Relaxed structures from a DFT study of an O vacancy near the interface of amorphous Al2O3 on β-Ga2O3(-201)

They can include metastable forms and reference structures, such as a clean host or a free molecule. Learned potentials proposed many of the starting structures, and made any amorphous part.

A periodic cell (Al48Ga60O161), relaxed in HSE06:
269
Lattice="10.5862 0 0 0.3246 10.5813 0 0 0 25.3893" pbc="T T T"
Al 0.474 9.945 0.022
Ga 5.97 8.681 0.101
Ga 3.668 6.656 0.211
Ga 9.875 2.267 0.337
Ga 7.841 0.149 0.424
Ga 1.689 4.229 0.448
O 3.374 4.855 0.819
O 5.446 6.941 0.755
O 7.61 9.074 1.008
O 0.978 2.672 1.087
O 6.209 4.013 1.143
O 0.397 5.514 1.062
O 4.757 9.955 1.095
O 9.602 0.474 1.162
O 3.878 1.908 1.24
O 8.392 6.137 1.161
O 6.648 1.432 1.256
O 2.614 7.691 1.291
O 10.49 8.496 1.315
O 1.849 10.43 1.316
O 8.824 3.385 1.423
Ga 6.453 5.891 2.005
Ga 4.338 3.763 2.082
Ga 2.07 1.604 2.23
Ga 1.039 7.194 2.249
Ga 8.689 8.03 2.176
Ga 3.214 9.279 2.162
Ga 5.065 0.797 2.413
Ga 7.27 2.903 2.467
Ga 9.379 4.949 2.477
Ga 10.841 10.112 2.622
O 4.935 5.319 3.106
O 7.112 7.372 3.133
O 2.757 3.218 3.154
O 3.314 0.389 3.297
O 5.503 2.532 3.328
O 9.892 6.719 3.259
O 7.662 4.643 3.354
O 2.074 6.032 3.427
O 4.289 8.189 3.414
O 1.482 8.837 3.41
O 9.247 9.461 3.436
O 0.617 1.082 3.478
O 6.454 10.258 3.502
O 8.32 1.77 3.597
O 10.521 3.934 3.574
Ga 3.784 6.499 3.953
Ga 5.986 8.54 4.01
Ga 10.003 2.27 4.146
Ga 1.657 4.362 4.07
Ga 7.789 0.108 4.155
Ga 9.758 6.884 5.133
Ga 3.196 0.524 5.156
Ga 5.381 2.651 5.19
Ga 7.561 4.771 5.204
Ga 1.383 8.958 5.251
O 4.899 0.962 5.707
O 7.076 3.086 5.744
O 9.266 5.21 5.721
O 0.854 7.281 5.735
O 3.071 9.434 5.743
O 4.231 3.841 5.949
O 1.501 4.489 5.934
O 3.674 6.605 5.86
O 5.868 8.709 5.893
O 7.689 0.26 5.994
O 2.068 1.715 5.973
O 9.874 2.393 5.995
O 6.417 5.962 5.955
O 8.616 8.056 5.955
O 10.798 10.167 5.991
Ga 4.855 5.387 6.945
Ga 4.101 8.356 6.938
Ga 0.504 1.141 6.988
Ga 8.106 2.035 7.013
Ga 2.682 3.257 6.976
Ga 10.289 4.149 6.986
Ga 1.902 6.237 6.956
Ga 7.056 7.495 6.96
Ga 9.234 9.594 6.989
Ga 6.257 10.49 6.973
O 2.524 7.791 7.944
O 9.313 0.788 8.005
O 6.542 1.457 7.995
O 0.916 2.911 7.994
O 8.726 3.585 8.004
O 3.106 5.034 7.988
O 0.344 5.671 7.994
O 5.277 7.135 7.976
O 7.457 9.238 7.991
O 4.712 9.903 7.967
O 1.544 0.069 8.218
O 3.725 2.196 8.21
O 5.894 4.327 8.214
O 8.086 6.431 8.219
O 10.273 8.529 8.221
Ga 3.24 0.513 8.762
Ga 5.404 2.654 8.791
Ga 7.576 4.771 8.805
Ga 9.779 6.857 8.794
Ga 1.384 8.968 8.774
Ga 5.173 7.261 9.845
Ga 9.196 0.919 9.863
Ga 0.791 3.051 9.855
Ga 2.984 5.159 9.861
Ga 7.349 9.371 9.857
O 0.308 1.365 10.401
O 2.492 3.477 10.399
O 4.676 5.594 10.43
O 6.862 7.693 10.42
O 9.04 9.816 10.41
O 3.123 0.641 10.622
O 8.04 2.119 10.639
O 10.22 4.245 10.635
O 4.011 8.443 10.626
O 1.261 9.095 10.632
O 6.189 10.577 10.616
O 5.296 2.778 10.654
O 7.473 4.901 10.673
O 1.833 6.346 10.667
O 9.673 6.999 10.659
Ga 1.354 0.289 11.626
Ga 6.478 1.538 11.647
Ga 4.64 9.993 11.626
Ga 3.53 2.422 11.662
Ga 8.665 3.667 11.658
Ga 5.697 4.54 11.714
Ga 0.262 5.774 11.684
Ga 7.888 6.643 11.711
Ga 2.456 7.88 11.667
Ga 10.085 8.745 11.665
O 1.978 1.824 12.628
O 10.7 10.302 12.616
O 4.723 1.185 12.713
O 6.923 3.312 12.742
O 4.122 3.973 12.657
O 6.318 6.082 12.706
O 8.519 8.192 12.657
O 2.872 9.622 12.67
O 7.516 0.459 12.835
O 9.712 2.593 12.83
O 9.118 5.436 12.765
O 0.683 7.552 12.785
O 5.68 8.927 12.838
O 1.3 4.692 12.857
O 3.46 6.854 12.956
Ga 9.214 0.916 13.341
Ga 0.818 3.015 13.389
Ga 7.362 9.369 13.417
Ga 2.968 5.157 13.472
Ga 5.155 7.288 13.465
Al 2.789 9.749 14.44
Al 4.654 1.228 14.518
Al 6.88 3.387 14.546
Al 9.136 5.515 14.587
Al 0.562 7.656 14.601
O 4.445 10.167 14.94
O 6.286 1.762 14.985
O 8.543 3.9 15.05
O 1.295 0.266 15.147
O 0.183 5.991 15.112
O 9.085 0.989 15.175
O 0.73 2.929 15.216
O 2.157 8.258 15.166
O 5.653 4.514 15.254
O 2.88 5.054 15.276
O 8.003 6.684 15.319
O 5.336 7.388 15.311
O 7.265 9.505 15.259
O 3.522 2.317 15.38
O 9.982 8.768 15.396
Al 6.418 6.074 15.915
Al 1.844 1.736 16.019
Al 7.305 0.702 16.108
Al 9.635 2.762 16.197
Al 4.041 3.899 16.172
Al 5.559 9.075 16.167
Al 10.508 10.375 16.155
Al 1.36 5.166 16.448
Al 8.451 8.298 16.41
O 7.952 2.313 16.997
Al 2.327 8.335 16.974
O 5.636 0.147 17.062
O 0.099 1.394 17.117
O 10.467 4.194 17.183
O 8.727 10.231 17.226
O 1.489 6.802 17.342
O 6.748 8.105 17.338
O 3.938 9.08 17.259
O 2.646 4.176 17.422
O 6.887 5.261 17.396
O 1.027 9.483 17.445
O 2.59 1.057 17.562
O 9.288 7.205 17.703
O 5.043 3.464 17.792
Al 4.086 0.176 17.906
Al 6.956 3.42 18.066
Al 1.057 0.444 18.288
Al 8.174 5.963 18.351
Al 0.312 7.414 18.685
Al 7.88 0.484 18.805
Al 3.667 4.024 18.861
Al 10.182 4.12 18.914
O 8.429 4.278 18.968
O 6.776 1.883 19.15
Al 6.625 8.291 19.107
O 10.667 5.761 19.561
O 2.112 7.917 19.61
O 4.385 0.533 19.681
O 4.17 5.564 19.651
O 7.454 6.818 19.718
O 4.914 8.394 19.692
O 7.566 9.632 19.71
O 9.194 0.649 19.899
O 0.383 2.878 19.864
O 10.313 8.584 19.917
O 1.196 0.174 19.951
Al 3.617 7.189 20.088
Al 5.46 1.948 20.285
Al 1.952 3.167 20.702
Al 1.245 9.106 20.837
Al 4.409 9.748 20.793
Al 10.565 1.298 20.904
O 5.665 3.644 20.907
Al 9.089 9.591 20.874
Al 4.976 5.29 21.314
Al 0.285 5.85 21.313
Al 7.96 6.486 21.387
O 1.583 4.692 21.711
O 9.204 5.233 21.837
O 4.086 6.876 21.777
O 2.925 9.444 21.762
O 1.609 1.9 21.894
O 8.654 8.007 21.911
O 10.636 10.243 21.924
O 5.504 1.433 21.986
O 0.894 7.351 22
O 6.381 6.198 22.057
O 5.55 9.312 22.062
O 9.492 2.197 22.244
O 8.177 10.498 22.334
O 4.256 4.401 22.748
Al 6.197 0.009 22.773
Al 5.556 3.109 22.764
Al 5.473 7.634 22.802
Al 8.874 3.723 22.893
Al 9.29 0.633 23.209
Al 2.608 4.754 23.16
O 7.158 3.666 23.449
Al 3.106 9.414 23.55
Al 1.736 1.738 23.622
Al 0.984 7.376 23.73
Al 8.638 8.296 23.656
O 6.92 7.974 23.955
O 3.048 0.541 24.076
O 2.043 3.409 24.157
O 2.205 6.143 24.212
O 9.871 7.038 24.235
O 4.274 8.165 24.17
O 0.25 1.037 24.341
O 1.538 8.952 24.267
O 5.24 2.406 24.405
O 9.709 4.143 24.413
O 9.435 9.722 24.402
O 6.188 10.488 24.509
O 8.253 1.669 24.68
Al 4.47 0.957 25.148
Al 6.8 2.86 25.13
Al 9.582 5.659 25.295

A periodic cell (Al96Ga120O323, charge +2), relaxed in HSE06:
539
Lattice="10.9108 10.5813 0 -10.2616 10.5813 0 0 0 25.3893" pbc="T T T"
Al 0.509 9.972 0.043
Al 0.798 20.522 0.02
Ga -4.574 8.68 0.133
Ga 5.989 8.672 0.126
Ga 4.032 17.242 0.243
Ga 3.701 6.63 0.279
Ga 8.129 10.745 0.348
Ga -0.36 12.853 0.333
Ga -0.721 2.24 0.416
Ga -2.395 10.739 0.42
Ga 1.695 4.225 0.482
Ga 2.046 14.817 0.464
O 3.39 4.823 0.83
O 5.471 6.928 0.779
O -5.11 6.952 0.79
O 3.728 15.445 0.829
O -2.923 9.074 1.01
O 7.643 9.082 0.999
O 0.993 2.652 1.073
O 0.464 5.542 1.122
O -5.789 9.959 1.101
O 4.812 9.983 1.086
O 1.333 13.25 1.072
O 0.751 16.092 1.062
O -2.154 6.176 1.211
O 9.909 11.04 1.15
O -0.633 11.067 1.165
O 7.004 12.057 1.24
O -4.045 14.597 1.168
O 6.54 14.627 1.2
O -1.843 16.711 1.15
O 2.646 7.702 1.312
O -0.064 8.508 1.335
O -8.728 10.434 1.311
O 1.88 10.446 1.331
O -3.584 12.022 1.251
O -6.359 12.481 1.25
O 4.241 12.504 1.261
O 2.95 18.285 1.282
O 0.242 19.082 1.294
O -1.762 3.401 1.448
O -1.446 13.976 1.38
Ga -3.79 16.459 2.028
Ga -4.131 5.902 2.058
Ga -5.903 14.333 2.102
Ga 4.677 14.353 2.108
Ga -1.875 8.037 2.213
Ga -7.362 9.282 2.167
Ga 3.243 9.293 2.173
Ga -8.174 12.178 2.244
Ga 2.415 12.19 2.241
Ga 1.375 17.779 2.245
Ga -1.559 18.619 2.177
Ga 1.07 7.209 2.286
Ga -5.187 11.379 2.437
Ga 5.404 11.392 2.438
Ga -1.206 4.963 2.527
Ga -2.977 13.484 2.477
Ga 7.606 13.494 2.512
Ga -0.876 15.538 2.475
Ga 0.273 10.118 2.636
Ga 0.585 20.693 2.617
O 4.946 5.316 3.122
O 7.131 7.372 3.132
O 5.261 15.908 3.139
O 2.762 3.214 3.154
O -3.464 7.385 3.158
O 3.089 13.806 3.156
O -0.676 6.729 3.291
O -6.941 10.964 3.302
O 3.657 10.968 3.303
O -4.746 13.106 3.339
O 5.846 13.11 3.349
O -0.358 17.306 3.251
O -2.919 4.655 3.384
O 2.098 6.036 3.447
O -6.293 8.193 3.414
O 4.313 8.192 3.414
O 1.502 8.846 3.425
O 9.267 9.455 3.441
O -2.586 15.223 3.354
O 2.404 16.618 3.421
O 1.814 19.419 3.402
O 0.622 1.081 3.469
O -1.321 9.473 3.45
O -4.118 10.259 3.505
O 6.477 10.258 3.495
O 0.958 11.671 3.483
O -0.049 3.929 3.577
O 8.665 12.348 3.605
O -1.925 12.355 3.592
O 0.265 14.513 3.554
Ga 3.806 6.505 3.969
Ga -4.6 8.547 4.024
Ga 6.007 8.541 4.015
Ga 4.105 17.09 3.968
Ga 1.672 4.365 4.079
Ga 1.983 14.95 4.069
Ga -0.566 2.267 4.161
Ga -2.462 10.698 4.16
Ga 8.133 10.685 4.158
Ga -0.245 12.854 4.152
Ga -0.505 17.462 5.128
Ga -3.027 4.77 5.236
Ga -0.83 6.885 5.159
Ga -7.069 11.096 5.165
Ga 3.52 11.099 5.165
Ga -4.881 13.227 5.201
Ga 5.705 13.226 5.211
Ga -2.698 15.348 5.209
Ga 1.702 19.534 5.246
Ga 1.381 8.959 5.264
O -1.318 5.205 5.732
O 0.854 7.282 5.747
O -7.523 9.426 5.744
O 3.07 9.429 5.75
O -5.368 11.538 5.71
O 5.223 11.533 5.708
O -3.186 13.663 5.746
O 7.403 13.659 5.75
O -0.994 15.787 5.715
O 1.175 17.858 5.73
O 1.501 4.484 5.939
O 3.678 6.603 5.869
O -4.731 8.711 5.899
O 5.87 8.701 5.894
O 4.546 14.419 5.945
O 1.816 15.069 5.93
O 3.987 17.187 5.866
O -0.711 2.385 6.003
O -4.184 5.962 5.955
O -1.984 8.058 5.956
O 0.202 10.17 5.987
O -2.583 10.845 5.997
O 8.013 10.831 5.995
O -8.2 12.288 5.971
O 2.386 12.294 5.965
O -0.394 12.976 5.996
O -6.034 14.415 5.952
O -3.847 16.533 5.955
O -1.651 18.628 5.951
O 0.531 20.741 5.988
Ga 4.854 5.378 6.946
Ga 4.099 8.345 6.941
Ga -6.499 8.351 6.944
Ga 5.165 15.964 6.943
Ga 0.499 1.129 6.99
Ga 2.677 3.247 6.975
Ga -0.3 4.138 6.993
Ga 1.899 6.229 6.956
Ga -3.548 7.495 6.957
Ga 7.054 7.484 6.96
Ga -1.366 9.598 6.983
Ga 9.229 9.582 6.987
Ga -4.341 10.486 6.977
Ga 6.254 10.476 6.972
Ga 0.821 11.724 6.982
Ga -2.166 12.614 7.018
Ga 8.426 12.602 7.016
Ga 2.996 13.835 6.97
Ga 0.019 14.727 6.987
Ga 2.214 16.814 6.957
O 2.518 7.781 7.945
O 2.838 18.363 7.947
O 0.913 2.899 7.994
O -1.871 3.576 7.999
O 3.101 5.02 7.984
O 0.339 5.665 7.993
O -5.324 7.126 7.974
O 5.271 7.117 7.978
O -3.145 9.235 7.988
O 7.45 9.221 7.99
O -5.885 9.896 7.97
O 4.707 9.891 7.963
O -0.963 11.366 8.001
O 9.63 11.353 8.003
O -3.732 12.035 8.004
O 6.858 12.026 7.99
O 1.23 13.487 7.99
O -1.545 14.161 8.01
O 3.417 15.605 7.983
O 0.66 16.245 7.997
O -2.519 6.423 8.205
O -0.33 8.529 8.207
O -8.728 10.641 8.222
O 1.857 10.65 8.205
O -6.549 12.772 8.221
O 4.038 12.77 8.199
O -4.38 14.901 8.23
O 6.203 14.897 8.204
O -2.185 17.001 8.226
O -0.001 19.098 8.224
Ga 1.369 8.966 8.743
Ga 3.556 11.086 8.745
Ga -3.027 4.762 8.789
Ga -0.827 6.855 8.761
Ga -7.033 11.085 8.763
Ga -4.871 13.229 8.802
Ga 5.717 13.224 8.78
Ga -2.696 15.343 8.816
Ga -0.493 17.426 8.798
Ga 1.696 19.538 8.77
Ga 0.767 3.027 9.849
Ga 2.966 5.132 9.842
Ga -5.438 7.238 9.837
Ga 5.157 7.231 9.842
Ga -3.267 9.359 9.846
Ga 1.092 13.622 9.848
Ga 7.327 9.341 9.852
Ga -1.094 11.494 9.853
Ga 9.496 11.471 9.856
Ga 3.285 15.72 9.85
O 0.281 1.344 10.401
O 2.464 3.462 10.415
O -3.753 7.683 10.414
O 6.84 7.665 10.431
O -1.58 9.811 10.402
O 9.014 9.789 10.414
O 0.601 11.939 10.397
O 2.792 14.041 10.396
O 4.973 16.157 10.427
O 4.644 5.573 10.454
O -0.424 4.223 10.578
O -0.951 6.994 10.627
O -6.597 8.419 10.618
O 3.987 8.42 10.6
O 1.232 9.088 10.6
O -4.425 10.559 10.618
O 6.158 10.552 10.592
O -7.152 11.201 10.624
O 3.426 11.206 10.604
O -2.253 12.684 10.642
O 8.324 12.669 10.613
O 5.594 13.34 10.642
O -0.07 14.809 10.638
O 1.567 19.652 10.628
O -3.154 4.89 10.655
O 1.813 6.313 10.659
O -4.997 13.35 10.674
O -2.815 15.463 10.689
O 2.136 16.901 10.666
O -0.614 17.552 10.668
Ga -1.971 3.644 11.612
Ga 0.191 5.757 11.604
Ga 2.421 7.88 11.612
Ga -0.537 8.736 11.631
Ga -5.967 9.957 11.621
Ga 4.612 9.975 11.596
Ga -8.93 10.832 11.609
Ga 1.653 10.854 11.599
Ga -3.808 12.092 11.647
Ga 6.763 12.092 11.621
Ga 3.834 12.978 11.648
Ga -2.746 6.633 11.697
Ga -6.754 12.968 11.664
Ga -1.617 14.227 11.659
Ga -4.595 15.097 11.728
Ga 5.991 15.105 11.702
Ga 0.564 16.333 11.686
Ga -2.4 17.193 11.724
Ga 2.765 18.431 11.654
Ga -0.203 19.292 11.662
O -2.089 8.172 12.649
O 2.849 9.598 12.634
O 0.093 10.278 12.598
O -8.312 12.372 12.609
O 2.286 12.373 12.61
O 0.411 20.854 12.6
O 4.069 3.961 12.702
O -1.527 5.416 12.732
O -4.299 6.063 12.707
O 0.659 7.54 12.729
O -7.727 9.587 12.657
O -5.552 11.746 12.725
O 5.026 11.744 12.706
O 7.223 13.879 12.723
O 4.427 14.524 12.653
O -3.982 16.638 12.727
O -1.769 18.737 12.67
O -0.936 2.572 12.789
O 1.176 4.66 12.783
O -4.933 8.899 12.849
O 5.646 8.905 12.81
O -2.778 11.02 12.843
O 7.792 11.012 12.808
O -0.582 13.156 12.842
O -3.367 13.866 12.754
O 1.596 15.245 12.847
O -1.185 15.98 12.8
O 0.988 18.098 12.779
O 3.409 6.862 12.939
O 3.764 17.414 12.964
Ga 0.763 2.968 13.329
Ga 2.826 5.181 13.304
Ga -1.071 11.467 13.326
Ga 9.491 11.468 13.279
Ga 5.112 7.282 13.44
Ga -3.249 9.344 13.418
Ga 7.325 9.343 13.393
Ga 1.13 13.56 13.369
Ga 3.266 15.711 13.442
Ga -5.453 7.262 13.493
Al -7.807 9.678 14.422
Al 2.787 9.702 14.398
Al -1.524 5.502 14.534
Al 0.525 7.69 14.514
Al -5.613 11.751 14.525
Al 4.963 11.776 14.517
Al -3.369 13.905 14.542
Al 7.181 13.952 14.514
Al -1.148 16.033 14.624
Al 0.869 18.182 14.59
O 4.429 10.127 14.912
O -6.167 10.126 14.953
O -3.99 12.317 15.043
O 6.599 12.336 14.981
O 0.66 2.83 15.138
O -2.061 3.872 15.076
O 2.614 4.984 15.131
O 0.09 6.041 15.052
O 2.133 8.218 15.137
O -9.013 10.747 15.098
O 1.609 10.761 15.131
O 9.365 11.537 15.114
O -1.741 14.412 15.132
O 0.487 16.526 15.114
O 7.224 9.471 15.237
O -1.197 11.526 15.159
O 1.064 13.432 15.182
O -4.615 15.058 15.212
O 5.976 15.093 15.233
O 3.184 15.569 15.246
O 2.469 18.779 15.166
O -2.611 6.671 15.314
O -5.271 7.365 15.348
O 5.287 7.388 15.299
O -0.621 8.755 15.339
O -3.351 9.483 15.264
O -6.797 12.861 15.308
O 3.834 12.844 15.406
O -2.311 17.141 15.427
O -0.327 19.283 15.351
Al 3.939 3.962 15.73
Al -4.179 6.054 15.937
Al -3.951 16.648 15.886
Al -8.496 12.213 15.983
Al -0.969 2.621 16.09
Al -0.049 10.326 16.106
Al 10.475 10.308 16.065
Al -2.973 11.201 16.137
Al 7.569 11.227 16.095
Al 2.14 12.218 16.051
Al 4.383 14.439 16.117
Al -5.055 9.054 16.21
Al 5.525 9.083 16.181
Al -0.568 13.247 16.166
Al 1.22 5.338 16.293
Al -2.126 8.28 16.393
Al 8.421 8.323 16.424
Al 1.726 15.732 16.433
Al 2.333 8.353 16.947
O 0.084 1.34 16.992
O 5.908 10.746 17.024
O 0.453 11.914 17.026
Al 2.639 18.894 16.976
O -4.659 10.713 17.085
O -2.19 12.705 17.102
O 8.332 12.782 17.051
O 0.198 4.175 17.209
O -1.819 10.101 17.184
O 8.732 10.189 17.161
O 0.311 14.71 17.159
O 3.679 4.468 17.328
O 1.524 6.796 17.315
O -6.672 9.062 17.284
O 3.937 9.06 17.258
O 1.79 17.36 17.323
O -3.658 5.256 17.413
O -3.808 8.103 17.363
O 6.774 8.196 17.381
O 1.262 19.974 17.428
O 0.975 9.404 17.501
O -7.776 11.593 17.54
O 3.091 14.84 17.46
O 2.829 11.579 17.607
O -3.821 16.096 17.578
O -1.25 7.198 17.691
O 5.5 14.019 17.702
O -1.022 17.753 17.7
Al -6.24 10.776 17.933
Al 4.36 10.76 17.935
Al 7.378 13.978 18.073
Al -2.353 5.955 18.344
Al -9.413 10.945 18.293
Al -2.242 16.596 18.319
Al 1.18 10.996 18.427
Al -5.273 15.273 18.366
Al -2.854 13.538 18.474
O -4.601 13.69 18.634
Al 0.598 17.976 18.618
Al 0.373 7.443 18.652
Al 8.391 11.207 18.733
Al 4.256 14.725 18.74
Al -2.029 10.87 18.811
O -1.759 14.913 18.837
Al -0.23 4.155 18.913
O -1.993 4.273 18.856
Al 0.055 14.748 18.877
Al -3.848 8.308 19.125
Al 6.738 8.432 19.148
O 7.177 12.516 19.237
O -0.467 11.294 19.408
O 10.028 11.3 19.407
O 0.479 16.355 19.549
O 0.143 5.813 19.594
O -2.968 12.168 19.586
O 4.677 16.185 19.634
O 2.564 18.411 19.589
O 4.499 5.633 19.746
O -3.074 6.793 19.732
O 2.242 7.846 19.657
O 5.033 8.45 19.738
O -5.549 8.476 19.706
O -2.708 9.507 19.747
O 7.806 9.737 19.699
O 4.814 11.094 19.657
O -5.793 11.197 19.669
O -2.734 17.481 19.761
O -8.765 10.561 19.869
O 0.885 13.534 19.855
O 0.143 19.125 19.942
O 0.402 2.936 20.019
O -0.154 8.518 19.996
O 1.793 10.673 20.02
O 3.911 13.59 20.041
Al -6.803 7.221 20.065
Al 3.788 7.213 20.14
Al -4.595 12.616 20.215
Al 5.685 12.673 20.273
Al 0.355 1.049 20.705
Al -6.112 9.845 20.803
Al 4.493 9.814 20.826
Al 2.351 13.709 20.82
Al 1.741 19.508 20.794
Al 1.428 9.064 20.86
Al 9.17 9.519 20.932
Al 0.464 11.835 20.908
Al -1.394 9.372 21.043
O 6.236 14.322 21.011
O -4.398 14.261 21.08
Al 0.257 6.104 21.33
Al 5.399 15.885 21.345
Al 0.704 16.418 21.291
Al 5.116 5.301 21.437
Al -2.626 6.471 21.402
Al -2.22 17.108 21.421
Al 0.596 3.266 21.719
O 2.037 15.281 21.682
O -6.426 6.893 21.766
O -7.592 9.426 21.789
O 3.05 9.437 21.839
O 10.638 10.341 21.818
O -0.98 15.831 21.82
O -1.359 5.29 21.856
O 4.173 6.885 21.85
O 0.049 10.272 21.863
O 1.532 1.823 22.005
O 1.342 4.82 21.985
O -1.837 7.915 22.009
O -4.722 12.02 21.964
O 5.781 12.084 21.987
O 1.954 12.455 21.959
O 1.287 17.931 21.997
O -1.559 18.648 21.98
O -4.158 6.24 22.124
O 1.001 7.498 22.071
O -4.983 9.334 22.074
O 5.69 9.361 22.062
O -3.772 16.831 22.134
O 8.261 10.729 22.219
O -0.75 12.773 22.167
O -2.356 10.453 22.314
O -0.933 2.548 22.37
Al 6.603 10.705 22.735
O 4.628 15.001 22.75
O 4.269 4.388 22.768
Al -5.077 7.667 22.826
Al 5.553 7.696 22.836
Al -4.012 10.62 22.767
Al -4.652 13.668 22.796
Al 5.933 13.734 22.792
Al -1.352 14.297 22.884
Al -1.792 3.94 23.059
Al 2.654 4.788 23.215
Al -0.949 11.239 23.201
Al 9.677 11.325 23.194
Al 3.003 15.362 23.185
O -3.046 14.263 23.508
O -3.448 3.788 23.586
Al -7.432 9.396 23.574
Al 3.189 9.454 23.614
Al -8.452 12.256 23.74
Al 2.117 12.33 23.693
Al 1.352 17.958 23.741
Al -1.582 18.848 23.749
Al 1.081 7.427 23.805
Al -1.906 8.28 23.758
O -3.625 7.977 23.992
O 6.974 7.975 24.012
O 2.034 3.404 24.148
O -7.141 11.095 24.115
O 3.44 11.16 24.123
O -6.27 8.161 24.191
O 4.378 8.242 24.21
O 2.412 14.017 24.161
O 2.575 16.744 24.213
O -0.341 17.603 24.245
O 2.3 6.187 24.263
O -0.62 7.083 24.291
O 1.615 9.005 24.319
O 9.447 9.757 24.341
O 0.604 11.632 24.335
O 1.881 19.548 24.25
O 0.274 1.018 24.352
O -1.094 9.733 24.396
O -4.97 12.981 24.429
O 5.605 13.019 24.43
O -0.483 14.712 24.388
O -0.846 4.275 24.486
O -4.321 10.49 24.514
O 6.326 10.549 24.498
O -1.966 12.237 24.653
O 8.641 12.309 24.652
Al -5.709 11.525 25.183
Al 4.877 11.562 25.174
Al -3.411 13.458 25.161
Al 7.132 13.49 25.207
Al -0.647 16.21 25.298
Al -0.929 5.749 25.387
